Relaxed crystal structures

SmPdHg (P-62m), relaxed in PBE:
{"group": "P-62m", "cell": {"a": 7.803, "c": 3.873}, "sites": [["Sm", "3f", 0.3974, 0, 0], ["Pd", "1a", 0, 0, 0], ["Pd", "2d", "1/3", "2/3", 0.5], ["Hg", "3g", 0.7326, 0, 0.5]]}

SmPdPb (P-62m), relaxed in PBE:
{"group": "P-62m", "cell": {"a": 7.846, "c": 4.045}, "sites": [["Sm", "3f", 0.4051, 0, 0], ["Pd", "1a", 0, 0, 0], ["Pd", "2d", "1/3", "2/3", 0.5], ["Pb", "3g", 0.7389, 0, 0.5]]}

SmPdGa3 (I4mm), relaxed in PBE:
{"group": "I4mm", "cell": {"a": 4.283, "c": 10.688}, "sites": [["Sm", "2a", 0, 0, 0], ["Pd", "2a", 0, 0, 0.6401], ["Ga", "2a", 0, 0, 0.4113], ["Ga", "4b", 0, 0.5, 0.2606]]}

TbPdTl (P-62m), relaxed in PBE:
{"group": "P-62m", "cell": {"a": 7.866, "c": 3.823}, "sites": [["Tb", "3f", 0.4034, 0, 0], ["Pd", "1a", 0, 0, 0], ["Pd", "2d", "1/3", "2/3", 0.5], ["Tl", "3g", 0.7333, 0, 0.5]]}

SmPdTl (P-62m), relaxed in PBE:
{"group": "P-62m", "cell": {"a": 7.92, "c": 3.89}, "sites": [["Sm", "3f", 0.4045, 0, 0], ["Pd", "1a", 0, 0, 0], ["Pd", "2d", "1/3", "2/3", 0.5], ["Tl", "3g", 0.7355, 0, 0.5]]}

GdPdHg (P-62m), relaxed in PBE:
{"group": "P-62m", "cell": {"a": 7.79, "c": 3.842}, "sites": [["Gd", "3f", 0.3957, 0, 0], ["Pd", "1a", 0, 0, 0], ["Pd", "2d", "1/3", "2/3", 0.5], ["Hg", "3g", 0.731, 0, 0.5]]}

LaPdHg2 (Cmcm), relaxed in PBE:
{"group": "Cmcm", "cell": {"a": 4.307, "b": 10.255, "c": 8.61}, "sites": [["La", "4c", 0, 0.4316, 0.25], ["Pd", "4c", 0, 0.7192, 0.25], ["Hg", "8f", 0, 0.1417, 0.0472]]}

LaPdCd2 (Cmcm), relaxed in PBE:
{"group": "Cmcm", "cell": {"a": 4.339, "b": 10.202, "c": 8.592}, "sites": [["La", "4c", 0, 0.4354, 0.25], ["Pd", "4c", 0, 0.7201, 0.25], ["Cd", "8f", 0, 0.1454, 0.048]]}

NdPdCd2 (Cmcm), relaxed in PBE:
{"group": "Cmcm", "cell": {"a": 4.286, "b": 10.168, "c": 8.469}, "sites": [["Nd", "4c", 0, 0.4342, 0.25], ["Pd", "4c", 0, 0.7234, 0.25], ["Cd", "8f", 0, 0.1431, 0.0488]]}

LaPdGe3 (I4mm), relaxed in PBE:
{"group": "I4mm", "cell": {"a": 4.553, "c": 9.984}, "sites": [["La", "2a", 0, 0, 0], ["Pd", "2a", 0, 0, 0.6533], ["Ge", "2a", 0, 0, 0.4058], ["Ge", "4b", 0, 0.5, 0.2605]]}

LaMgPdHg (Cmc21), relaxed in PBE:
{"group": "Cmc2_1", "cell": {"a": 4.304, "b": 10.214, "c": 8.559}, "sites": [["La", "4a", 0, 0.4384, 0.255], ["Pd", "4a", 0, 0.7219, 0.2449], ["Mg", "4a", 0, 0.1617, 0.0493], ["Hg", "4a", 0, 0.1316, 0.4546]]}

LaPdCd4 (Cmcm), relaxed in PBE:
{"group": "Cmcm", "cell": {"a": 4.439, "b": 16.711, "c": 7.801}, "sites": [["La", "4c", 0, 0.1286, 0.25], ["Pd", "4c", 0, 0.7596, 0.25], ["Cd", "8f", 0, 0.3207, 0.06], ["Cd", "4c", 0, 0.9275, 0.25], ["Cd", "4b", 0, 0.5, 0]]}
